Relaxed structures: Pmc21 AlGaN2(100) [wurtzite (11-20)] on Pnma K2SO4(001)

3 cells of AlGaN2(100) on 2 of K2SO4(001), with [010] along [010]; the film is strained by +4.4% and −3.4% in the plane and −0.3% along its normal. The learned potential PET-MAD placed the film on the substrate, for up to three pairs of terminations. DFT then relaxed up to 6 Å on each side of the interface, with the rest of the substrate held and the rest of the film rigid, and the same atoms of each slab alone.

The interface (36 Al, 36 Ga, 32 K, 72 N, 64 O and 16 S atoms), relaxed in r2SCAN+rVV10:
256
Lattice="5.6761 0 0 0 14.7506 0 0 0 51.2" pbc="T T F"
K 1.416 7.102 6.649
K 1.416 14.478 6.649
O 3.039 5.116 7.081
O 5.466 5.112 7.083
O 3.039 12.491 7.081
O 5.466 12.487 7.083
O 4.255 7.163 7.59
O 4.255 14.538 7.59
K 4.254 2.576 7.722
S 4.253 5.678 7.712
K 4.254 9.951 7.722
S 4.253 13.053 7.712
O 1.417 2.078 7.88
O 1.417 9.453 7.88
O 4.251 5.277 9.152
O 4.251 12.652 9.152
S 1.418 1.684 9.312
S 1.418 9.059 9.312
O 1.42 0.212 9.449
K 1.415 4.898 9.436
O 1.42 7.587 9.449
K 1.415 12.273 9.436
O 0.209 2.248 9.972
O 2.625 2.251 9.971
O 0.209 9.623 9.972
O 2.625 9.626 9.971
K 4.256 0.11 10.556
K 4.256 7.486 10.556
K 4.256 3.792 11.52
K 4.256 11.167 11.52
O 0.211 5.925 12.051
O 2.627 5.925 12.051
O 0.211 13.301 12.051
O 2.627 13.301 12.051
K 1.419 1.252 12.633
K 1.419 8.627 12.633
O 1.419 3.933 12.696
S 1.419 5.407 12.733
O 1.419 11.309 12.696
S 1.419 12.782 12.733
O 4.257 1.478 12.922
O 4.257 8.854 12.922
O 1.419 5.897 14.134
O 1.419 13.272 14.134
S 4.257 1.969 14.323
S 4.257 9.344 14.323
O 4.257 3.442 14.361
K 4.257 6.123 14.423
O 4.257 10.817 14.361
K 4.257 13.498 14.423
O 3.049 1.45 15.005
O 5.465 1.45 15.005
O 3.049 8.825 15.005
O 5.465 8.825 15.005
K 1.419 3.598 15.53
K 1.419 10.973 15.53
K 1.419 7.286 16.487
K 1.419 14.661 16.487
O 3.049 5.138 17.012
O 5.465 5.138 17.012
O 3.049 12.513 17.012
O 5.465 12.513 17.012
K 4.257 2.436 17.594
K 4.257 9.811 17.594
S 4.257 5.656 17.694
O 4.257 7.13 17.657
S 4.257 13.032 17.694
O 4.257 14.505 17.657
O 1.419 2.209 17.883
O 1.419 9.585 17.883
O 4.257 5.166 19.095
O 4.257 12.541 19.095
O 1.419 0.246 19.322
S 1.419 1.719 19.284
O 1.419 7.621 19.322
S 1.419 9.094 19.284
K 1.419 4.94 19.384
K 1.419 12.315 19.384
O 0.211 2.238 19.966
O 2.627 2.238 19.966
O 0.211 9.613 19.966
O 2.627 9.613 19.966
K 4.194 0.084 20.489
K 4.318 7.459 20.489
K 4.243 3.775 21.51
K 4.27 11.15 21.51
O 0.26 5.925 21.959
O 2.682 5.962 21.969
O 0.153 13.338 21.967
O 2.576 13.299 21.959
K 1.27 1.21 22.459
K 1.563 8.585 22.457
O 1.497 3.929 22.551
S 1.476 5.407 22.644
O 1.337 11.304 22.55
S 1.359 12.782 22.643
O 3.748 1.577 23.1
O 4.761 8.952 23.1
O 1.467 5.854 24.054
O 1.367 13.23 24.053
S 4.272 2.042 24.406
O 4.438 3.506 24.402
K 4.399 6.238 24.401
S 4.236 9.418 24.406
O 4.069 10.882 24.401
K 4.111 13.612 24.4
O 5.521 1.336 24.685
O 2.986 8.712 24.683
O 3.213 1.675 25.448
K 1.437 3.565 25.358
O 5.292 9.051 25.45
K 1.392 10.94 25.357
Al 3.505 1.384 27.321
Al 4.997 8.759 27.321
N 5.164 2.141 27.448
N 3.25 4.561 27.374
N 5.073 6.944 27.377
N 3.338 9.516 27.449
N 5.252 11.937 27.373
N 3.429 14.32 27.378
Al 4.888 3.865 27.718
Al 3.428 6.312 27.68
Al 3.614 11.24 27.718
Al 5.074 13.687 27.681
N 2.412 1.984 28.846
N 0.413 9.36 28.847
Ga 0.504 1.512 28.901
Ga 2.283 3.92 28.913
Ga 0.427 6.436 28.904
Ga 2.321 8.888 28.902
Ga 0.543 11.295 28.912
Ga 2.398 13.811 28.905
N 0.412 4.495 28.984
N 2.315 6.946 28.992
N 2.413 11.87 28.983
N 0.51 14.321 28.992
Al 3.338 1.492 30.472
N 5.159 2.072 30.52
N 3.34 4.52 30.5
N 5.107 6.988 30.517
Al 5.163 8.867 30.472
N 3.342 9.448 30.52
N 5.162 11.895 30.499
N 3.394 14.364 30.518
Al 5.17 3.946 30.566
Al 3.289 6.407 30.552
Al 3.331 11.322 30.565
Al 5.212 13.781 30.552
Ga 0.475 1.492 32.075
N 2.382 2.005 32.053
Ga 2.351 3.946 32.079
N 0.452 4.475 32.094
Ga 0.456 6.419 32.07
N 2.355 6.928 32.095
Ga 2.35 8.87 32.077
N 0.442 9.378 32.055
Ga 0.474 11.317 32.077
N 2.372 11.854 32.091
Ga 2.369 13.798 32.072
N 0.469 14.3 32.097
Al 3.312 1.495 33.641
N 5.138 2.064 33.641
Al 5.184 3.944 33.642
N 3.367 4.535 33.642
Al 3.312 6.412 33.641
N 5.138 6.981 33.641
Al 5.184 8.861 33.642
N 3.367 9.452 33.642
Al 3.312 11.329 33.641
N 5.138 11.898 33.641
Al 5.184 13.778 33.642
N 3.367 14.369 33.642
Ga 0.465 1.492 35.206
N 2.369 2.018 35.206
Ga 2.352 3.961 35.207
N 0.445 4.463 35.208
Ga 0.465 6.409 35.206
N 2.369 6.935 35.206
Ga 2.352 8.878 35.207
N 0.445 9.38 35.208
Ga 0.465 11.326 35.206
N 2.369 11.852 35.206
Ga 2.352 13.794 35.207
N 0.445 14.297 35.208
Al 3.312 1.495 36.772
N 5.138 2.064 36.772
Al 5.184 3.944 36.773
N 3.367 4.535 36.773
Al 3.312 6.412 36.772
N 5.138 6.981 36.772
Al 5.184 8.861 36.773
N 3.367 9.452 36.773
Al 3.312 11.329 36.772
N 5.138 11.898 36.772
Al 5.184 13.778 36.773
N 3.367 14.369 36.773
Ga 0.465 1.492 38.337
N 2.369 2.018 38.337
Ga 2.352 3.961 38.338
N 0.445 4.463 38.338
Ga 0.465 6.409 38.337
N 2.369 6.935 38.337
Ga 2.352 8.878 38.338
N 0.445 9.38 38.338
Ga 0.465 11.326 38.337
N 2.369 11.852 38.337
Ga 2.352 13.794 38.338
N 0.445 14.297 38.338
Al 3.311 1.491 39.896
N 5.129 2.068 39.898
Al 5.18 3.946 39.898
N 3.362 4.53 39.901
Al 3.311 6.408 39.896
N 5.129 6.985 39.898
Al 5.18 8.862 39.898
N 3.362 9.447 39.901
Al 3.311 11.325 39.896
N 5.129 11.901 39.898
Al 5.18 13.779 39.898
N 3.362 14.364 39.901
Ga 0.468 1.494 41.439
Ga 2.345 3.953 41.44
Ga 0.468 6.41 41.439
Ga 2.345 8.87 41.44
Ga 0.468 11.327 41.439
Ga 2.345 13.787 41.44
N 2.377 2.007 41.465
N 0.436 4.464 41.465
N 2.377 6.924 41.465
N 0.436 9.38 41.465
N 2.377 11.841 41.465
N 0.436 14.297 41.465
N 5.131 2.076 43.037
N 3.358 4.534 43.038
N 5.131 6.993 43.037
N 3.358 9.451 43.038
N 5.131 11.909 43.037
N 3.358 14.368 43.038
Al 3.329 1.49 43.063
Al 5.162 3.949 43.065
Al 3.329 6.407 43.063
Al 5.162 8.866 43.065
Al 3.329 11.324 43.063
Al 5.162 13.783 43.065
Ga 0.646 1.391 44.368
Ga 2.166 3.849 44.37
Ga 0.646 6.308 44.368
Ga 2.166 8.766 44.37
Ga 0.646 11.225 44.368
Ga 2.166 13.683 44.37
N 2.37 2.041 44.556
N 0.441 4.499 44.558
N 2.37 6.958 44.556
N 0.441 9.416 44.558
N 2.37 11.875 44.556
N 0.441 14.333 44.558

The strained slab of Pmc21 AlGaN2(100) [wurtzite (11-20)] alone (36 Al, 36 Ga and 72 N atoms), relaxed in r2SCAN+rVV10:
144
Lattice="5.6761 0 0 0 14.7506 0 0 0 30.24" pbc="T T F"
N 5.145 2.092 6.534
N 3.355 4.55 6.535
N 5.145 7.009 6.534
N 3.355 9.467 6.535
N 5.145 11.925 6.534
N 3.355 14.384 6.535
Al 3.498 1.394 6.744
Al 5.001 3.852 6.745
Al 3.498 6.311 6.744
Al 5.001 8.769 6.745
Al 3.498 11.228 6.744
Al 5.001 13.686 6.745
Ga 0.483 1.494 8.04
Ga 2.341 3.952 8.041
Ga 0.483 6.411 8.04
Ga 2.341 8.869 8.041
Ga 0.483 11.327 8.04
Ga 2.341 13.786 8.041
N 2.371 2.012 8.093
N 0.452 4.47 8.093
N 2.371 6.929 8.093
N 0.452 9.387 8.093
N 2.372 11.846 8.093
N 0.452 14.304 8.093
Al 3.318 1.484 9.677
N 5.142 2.062 9.654
Al 5.182 3.942 9.678
N 3.358 4.521 9.655
Al 3.318 6.401 9.677
N 5.142 6.979 9.654
Al 5.182 8.859 9.678
N 3.358 9.438 9.655
Al 3.318 11.318 9.677
N 5.142 11.896 9.654
Al 5.182 13.776 9.678
N 3.358 14.355 9.655
Ga 0.468 1.487 11.216
N 2.369 2.007 11.225
Ga 2.356 3.949 11.219
N 0.454 4.462 11.227
Ga 0.468 6.404 11.216
N 2.369 6.924 11.225
Ga 2.356 8.866 11.219
N 0.454 9.379 11.227
Ga 0.468 11.321 11.216
N 2.369 11.84 11.225
Ga 2.356 13.783 11.219
N 0.454 14.296 11.227
Al 3.311 1.489 12.784
N 5.137 2.058 12.784
Al 5.184 3.938 12.785
N 3.366 4.529 12.785
Al 3.311 6.406 12.784
N 5.137 6.975 12.784
Al 5.184 8.855 12.785
N 3.366 9.446 12.785
Al 3.311 11.323 12.784
N 5.137 11.892 12.784
Al 5.184 13.772 12.785
N 3.366 14.363 12.785
Ga 0.465 1.486 14.349
N 2.368 2.012 14.349
Ga 0.465 6.403 14.349
N 2.368 6.929 14.349
Ga 0.465 11.32 14.349
N 2.368 11.846 14.349
Ga 2.352 3.954 14.35
N 0.445 4.457 14.351
Ga 2.352 8.871 14.35
N 0.445 9.374 14.351
Ga 2.352 13.788 14.35
N 0.445 14.291 14.351
Al 3.311 1.489 15.915
N 5.137 2.058 15.915
Al 5.184 3.938 15.916
N 3.366 4.529 15.916
Al 3.311 6.406 15.915
N 5.137 6.975 15.915
Al 5.184 8.855 15.916
N 3.366 9.446 15.916
Al 3.311 11.323 15.915
N 5.137 11.892 15.915
Al 5.184 13.772 15.916
N 3.366 14.363 15.916
Ga 0.465 1.486 17.48
N 2.368 2.012 17.48
Ga 2.352 3.954 17.481
N 0.445 4.457 17.481
Ga 0.465 6.403 17.48
N 2.368 6.929 17.48
Ga 2.352 8.871 17.481
N 0.445 9.374 17.481
Ga 0.465 11.32 17.48
N 2.368 11.846 17.48
Ga 2.352 13.788 17.481
N 0.445 14.291 17.481
Al 3.311 1.485 19.039
N 5.129 2.061 19.041
Al 5.179 3.939 19.041
N 3.362 4.524 19.044
Al 3.311 6.402 19.039
N 5.129 6.978 19.041
Al 5.179 8.856 19.041
N 3.362 9.441 19.044
Al 3.311 11.319 19.039
N 5.129 11.895 19.041
Al 5.179 13.773 19.041
N 3.362 14.358 19.044
Ga 0.467 1.487 20.582
N 2.377 2.001 20.608
Ga 2.345 3.947 20.583
N 0.435 4.457 20.608
Ga 0.467 6.404 20.582
N 2.377 6.917 20.608
Ga 2.345 8.863 20.583
N 0.435 9.374 20.608
Ga 0.467 11.321 20.582
N 2.377 11.834 20.608
Ga 2.345 13.78 20.583
N 0.435 14.291 20.608
Al 3.329 1.484 22.206
N 5.13 2.069 22.18
Al 5.162 3.943 22.208
N 3.358 4.528 22.181
Al 3.329 6.401 22.206
N 5.13 6.986 22.18
Al 5.162 8.86 22.208
N 3.358 9.445 22.181
Al 3.329 11.318 22.206
N 5.13 11.903 22.18
Al 5.162 13.777 22.208
N 3.358 14.362 22.181
Ga 0.646 1.385 23.511
Ga 2.166 3.843 23.513
Ga 0.646 6.302 23.511
Ga 2.166 8.76 23.513
Ga 0.646 11.218 23.511
Ga 2.166 13.677 23.513
N 2.369 2.035 23.699
N 0.441 4.493 23.701
N 2.369 6.952 23.699
N 0.441 9.41 23.701
N 2.369 11.869 23.699
N 0.441 14.327 23.701

The interface (36 Al, 36 Ga, 32 K, 72 N, 64 O and 16 S atoms), relaxed in r2SCAN+rVV10:
256
Lattice="5.6761 0 0 0 14.7506 0 0 0 51.2" pbc="T T F"
K 1.416 7.102 6.627
K 1.416 14.478 6.627
O 3.039 5.116 7.059
O 5.466 5.112 7.061
O 3.039 12.491 7.059
O 5.466 12.487 7.061
O 4.255 7.163 7.568
O 4.255 14.538 7.568
K 4.254 2.576 7.701
S 4.253 5.678 7.69
K 4.254 9.951 7.701
S 4.253 13.053 7.69
O 1.417 2.078 7.859
O 1.417 9.453 7.859
O 4.251 5.277 9.131
O 4.251 12.652 9.131
S 1.418 1.684 9.291
S 1.418 9.059 9.291
O 1.42 0.212 9.427
K 1.415 4.898 9.415
O 1.42 7.587 9.427
K 1.415 12.273 9.415
O 2.625 2.251 9.949
O 2.625 9.626 9.949
O 0.209 2.248 9.95
O 0.209 9.623 9.95
K 4.256 0.11 10.535
K 4.256 7.486 10.535
K 4.256 3.792 11.498
K 4.256 11.167 11.498
O 0.211 5.925 12.029
O 2.627 5.925 12.029
O 0.211 13.301 12.029
O 2.627 13.301 12.029
K 1.419 1.252 12.611
K 1.419 8.627 12.611
O 1.419 3.933 12.674
S 1.419 5.407 12.712
O 1.419 11.309 12.674
S 1.419 12.782 12.712
O 4.257 1.478 12.9
O 4.257 8.854 12.9
O 1.419 5.897 14.113
O 1.419 13.272 14.113
S 4.257 1.969 14.301
O 4.257 3.442 14.339
S 4.257 9.344 14.301
O 4.257 10.817 14.339
K 4.257 6.123 14.402
K 4.257 13.498 14.402
O 3.049 1.45 14.984
O 5.465 1.45 14.984
O 3.049 8.825 14.984
O 5.465 8.825 14.984
K 1.419 3.598 15.509
K 1.419 10.973 15.509
K 1.419 7.286 16.465
K 1.419 14.661 16.465
O 3.049 5.138 16.99
O 5.465 5.138 16.99
O 3.049 12.513 16.99
O 5.465 12.513 16.99
K 4.257 2.436 17.572
O 4.257 7.13 17.635
K 4.257 9.811 17.572
O 4.257 14.505 17.635
S 4.257 5.656 17.673
S 4.257 13.032 17.673
O 1.419 2.209 17.861
O 1.419 9.585 17.861
O 4.257 5.166 19.074
O 4.257 12.541 19.074
O 1.419 0.246 19.3
S 1.419 1.719 19.262
O 1.419 7.621 19.3
S 1.419 9.094 19.262
K 1.419 4.94 19.362
K 1.419 12.315 19.362
O 0.211 2.238 19.945
O 2.627 2.238 19.945
O 0.211 9.613 19.945
O 2.627 9.613 19.945
K 4.314 0.089 20.472
K 4.207 7.463 20.473
K 4.266 3.784 21.475
K 4.254 11.159 21.474
O 0.267 13.299 21.95
O 2.581 5.925 21.952
O 0.159 5.962 21.964
O 2.689 13.339 21.962
K 1.534 1.209 22.459
O 1.343 3.925 22.535
K 1.318 8.583 22.451
O 1.508 11.3 22.532
S 1.366 5.403 22.635
S 1.483 12.778 22.632
O 4.678 1.58 23.008
O 3.851 8.953 23.009
O 1.377 5.842 24.048
O 1.472 13.217 24.045
S 4.304 9.407 24.348
S 4.233 2.029 24.351
O 4.09 3.498 24.385
K 4.131 6.237 24.38
O 4.443 10.876 24.378
K 4.397 13.611 24.374
O 2.984 1.342 24.682
O 5.556 8.724 24.675
O 5.333 1.619 25.323
K 1.407 3.544 25.332
O 3.211 8.996 25.329
K 1.46 10.92 25.33
Ga 5.056 1.36 27.343
Ga 3.502 8.736 27.342
N 5.332 4.502 27.4
N 3.381 6.874 27.4
N 3.227 11.877 27.4
N 5.178 14.248 27.4
N 3.324 2.068 27.49
N 5.235 9.444 27.489
Ga 3.61 3.849 27.682
Ga 5.116 6.311 27.662
Ga 4.949 11.224 27.684
Ga 3.443 13.686 27.663
Al 2.343 1.492 28.921
N 0.526 2.038 28.854
Al 0.562 3.908 28.916
Al 2.413 6.403 28.91
Al 0.54 8.868 28.921
N 2.357 9.413 28.855
Al 2.321 11.283 28.916
Al 0.471 13.778 28.91
N 2.353 4.529 28.962
N 0.612 6.996 28.974
N 0.53 11.905 28.963
N 2.272 14.371 28.974
Ga 5.203 1.477 30.469
N 3.296 1.99 30.528
N 5.266 4.441 30.504
Ga 5.242 6.389 30.542
N 3.341 6.907 30.516
Ga 3.357 8.852 30.469
N 5.264 9.366 30.528
N 3.294 11.816 30.504
Ga 3.318 13.764 30.542
N 5.219 14.283 30.516
Ga 3.352 3.925 30.552
Ga 5.208 11.301 30.552
Al 2.368 1.466 32.077
N 0.548 2.046 32.054
Al 0.511 3.922 32.073
N 2.327 4.514 32.083
Al 2.389 6.392 32.069
N 0.572 6.969 32.086
Al 0.516 8.845 32.077
N 2.337 9.418 32.054
Al 2.373 11.294 32.072
N 0.558 11.893 32.083
Al 0.496 13.771 32.069
N 2.313 14.341 32.087
Ga 5.225 1.477 33.637
N 3.318 1.98 33.637
Ga 3.338 3.926 33.636
N 5.241 4.452 33.636
Ga 5.225 6.394 33.637
N 3.318 6.897 33.637
Ga 3.338 8.842 33.636
N 5.241 9.368 33.636
Ga 5.225 11.311 33.637
N 3.318 11.814 33.637
Ga 3.338 13.759 33.636
N 5.241 14.285 33.636
Al 2.381 1.461 35.203
N 0.563 2.052 35.203
Al 0.508 3.929 35.202
N 2.334 4.498 35.202
Al 2.381 6.378 35.203
N 0.563 6.969 35.203
Al 0.508 8.846 35.202
N 2.334 9.415 35.202
Al 2.381 11.295 35.203
N 0.563 11.886 35.203
Al 0.508 13.762 35.202
N 2.334 14.331 35.202
Ga 5.225 1.477 36.768
N 3.318 1.98 36.768
Ga 3.338 3.926 36.767
N 5.241 4.452 36.767
Ga 5.225 6.394 36.768
N 3.318 6.897 36.768
Ga 3.338 8.842 36.767
N 5.241 9.368 36.767
Ga 5.225 11.311 36.768
N 3.318 11.814 36.768
Ga 3.338 13.759 36.767
N 5.241 14.285 36.767
Al 2.381 1.461 38.333
N 0.563 2.052 38.333
Al 0.508 3.929 38.332
N 2.334 4.498 38.332
Al 2.381 6.378 38.333
N 0.563 6.969 38.333
Al 0.508 8.846 38.332
N 2.334 9.415 38.332
Al 2.381 11.295 38.333
N 0.563 11.886 38.333
Al 0.508 13.762 38.332
N 2.334 14.331 38.332
Ga 5.226 1.475 39.895
N 3.325 1.987 39.892
Ga 3.343 3.931 39.896
N 5.244 4.448 39.893
Ga 5.226 6.392 39.895
N 3.325 6.904 39.892
Ga 3.343 8.848 39.896
N 5.244 9.365 39.893
Ga 5.226 11.309 39.895
N 3.325 11.821 39.892
Ga 3.343 13.765 39.896
N 5.244 14.282 39.893
Al 2.378 1.464 41.436
Al 0.516 3.923 41.435
Al 2.378 6.381 41.436
Al 0.516 8.84 41.435
Al 2.378 11.298 41.436
Al 0.516 13.756 41.435
N 0.552 2.041 41.463
N 2.34 4.5 41.462
N 0.552 6.958 41.463
N 2.34 9.417 41.462
N 0.552 11.875 41.463
N 2.34 14.333 41.462
N 3.323 1.997 43.025
N 5.244 4.455 43.022
N 3.323 6.914 43.025
N 5.244 9.372 43.022
N 3.323 11.831 43.025
N 5.244 14.289 43.022
Ga 5.21 1.477 43.073
Ga 3.356 3.936 43.075
Ga 5.21 6.394 43.073
Ga 3.356 8.853 43.075
Ga 5.21 11.311 43.073
Ga 3.356 13.77 43.075
Al 2.192 1.374 44.362
Al 0.698 3.834 44.359
Al 2.192 6.291 44.362
Al 0.698 8.751 44.359
Al 2.192 11.208 44.362
Al 0.698 13.668 44.359
N 0.549 2.075 44.577
N 2.34 4.532 44.577
N 0.549 6.992 44.577
N 2.34 9.449 44.577
N 0.549 11.909 44.577
N 2.34 14.366 44.577

The strained slab of Pmc21 AlGaN2(100) [wurtzite (11-20)] alone (36 Al, 36 Ga and 72 N atoms), relaxed in r2SCAN+rVV10:
144
Lattice="5.6761 0 0 0 14.7506 0 0 0 30.24" pbc="T T F"
N 3.327 2.023 6.543
N 5.236 4.482 6.543
N 3.327 6.94 6.543
N 5.236 9.399 6.543
N 3.327 11.857 6.543
N 5.236 14.316 6.543
Ga 5.057 1.378 6.711
Ga 3.507 3.837 6.711
Ga 5.057 6.295 6.711
Ga 3.507 8.754 6.711
Ga 5.057 11.212 6.711
Ga 3.507 13.671 6.711
Al 2.366 1.474 8.03
Al 0.521 3.933 8.03
Al 2.366 6.391 8.03
Al 0.521 8.85 8.03
Al 2.366 11.308 8.03
Al 0.521 13.767 8.03
N 0.565 2.062 8.062
N 2.323 4.521 8.062
N 0.565 6.979 8.062
N 2.323 9.438 8.062
N 0.565 11.896 8.062
N 2.323 14.354 8.062
Ga 5.221 1.472 9.649
N 3.313 1.987 9.637
Ga 3.343 3.93 9.649
N 5.25 4.446 9.637
Ga 5.221 6.389 9.649
N 3.313 6.904 9.638
Ga 3.343 8.847 9.649
N 5.25 9.363 9.637
Ga 5.221 11.306 9.649
N 3.313 11.821 9.637
Ga 3.343 13.764 9.649
N 5.25 14.28 9.637
Al 2.379 1.469 11.195
N 0.562 2.054 11.199
Al 0.509 3.931 11.196
N 2.327 4.51 11.199
Al 2.379 6.386 11.195
N 0.562 6.971 11.199
Al 0.509 8.848 11.196
N 2.327 9.426 11.199
Al 2.379 11.303 11.195
N 0.562 11.888 11.199
Al 0.509 13.765 11.196
N 2.327 14.343 11.199
Ga 5.226 1.481 12.76
N 3.32 1.984 12.76
Ga 3.34 3.929 12.759
N 5.243 4.455 12.759
Ga 5.226 6.398 12.76
N 3.32 6.901 12.76
Ga 3.34 8.846 12.759
N 5.243 9.372 12.759
Ga 5.226 11.315 12.76
N 3.32 11.817 12.76
Ga 3.34 13.763 12.759
N 5.243 14.289 12.759
Al 2.382 1.465 14.326
N 0.565 2.056 14.326
Al 0.51 3.933 14.325
N 2.336 4.501 14.325
Al 2.382 6.382 14.326
N 0.565 6.973 14.326
Al 0.51 8.849 14.325
N 2.336 9.418 14.325
Al 2.382 11.298 14.326
N 0.565 11.889 14.326
Al 0.51 13.766 14.325
N 2.336 14.335 14.325
Ga 5.226 1.481 15.891
N 3.32 1.984 15.891
Ga 3.34 3.929 15.89
N 5.243 4.455 15.89
Ga 5.226 6.398 15.891
N 3.32 6.901 15.891
Ga 3.34 8.846 15.89
N 5.243 9.372 15.89
Ga 5.226 11.315 15.891
N 3.32 11.817 15.891
Ga 3.34 13.763 15.89
N 5.243 14.289 15.89
Al 2.382 1.465 17.456
N 0.565 2.056 17.457
Al 0.51 3.933 17.455
N 2.336 4.501 17.455
Al 2.382 6.382 17.456
N 0.565 6.973 17.457
Al 0.51 8.849 17.455
N 2.336 9.418 17.455
Al 2.382 11.298 17.456
N 0.565 11.889 17.457
Al 0.51 13.766 17.455
N 2.336 14.335 17.455
Ga 5.228 1.479 19.018
N 3.326 1.991 19.015
Ga 3.345 3.935 19.019
N 5.246 4.452 19.016
Ga 5.228 6.396 19.018
N 3.326 6.908 19.015
Ga 3.345 8.852 19.019
N 5.246 9.369 19.016
Ga 5.228 11.313 19.018
N 3.326 11.825 19.015
Ga 3.345 13.769 19.019
N 5.246 14.286 19.016
Al 2.38 1.468 20.559
N 0.554 2.045 20.586
Al 0.518 3.927 20.558
N 2.342 4.503 20.585
Al 2.38 6.385 20.559
N 0.554 6.962 20.586
Al 0.518 8.843 20.558
N 2.342 9.42 20.585
Al 2.38 11.302 20.559
N 0.554 11.879 20.586
Al 0.518 13.76 20.558
N 2.342 14.337 20.585
N 3.325 2.001 22.148
N 5.246 4.459 22.145
N 3.325 6.918 22.148
N 5.246 9.376 22.145
N 3.325 11.834 22.148
N 5.246 14.293 22.145
Ga 5.212 1.481 22.196
Ga 3.357 3.94 22.198
Ga 5.212 6.398 22.196
Ga 3.357 8.857 22.198
Ga 5.212 11.315 22.196
Ga 3.357 13.774 22.198
Al 2.194 1.378 23.485
Al 0.7 3.838 23.482
Al 2.194 6.295 23.485
Al 0.7 8.755 23.482
Al 2.194 11.212 23.485
Al 0.7 13.672 23.482
N 0.551 2.079 23.7
N 2.342 4.536 23.7
N 0.551 6.996 23.7
N 2.342 9.453 23.7
N 0.551 11.912 23.7
N 2.342 14.37 23.7
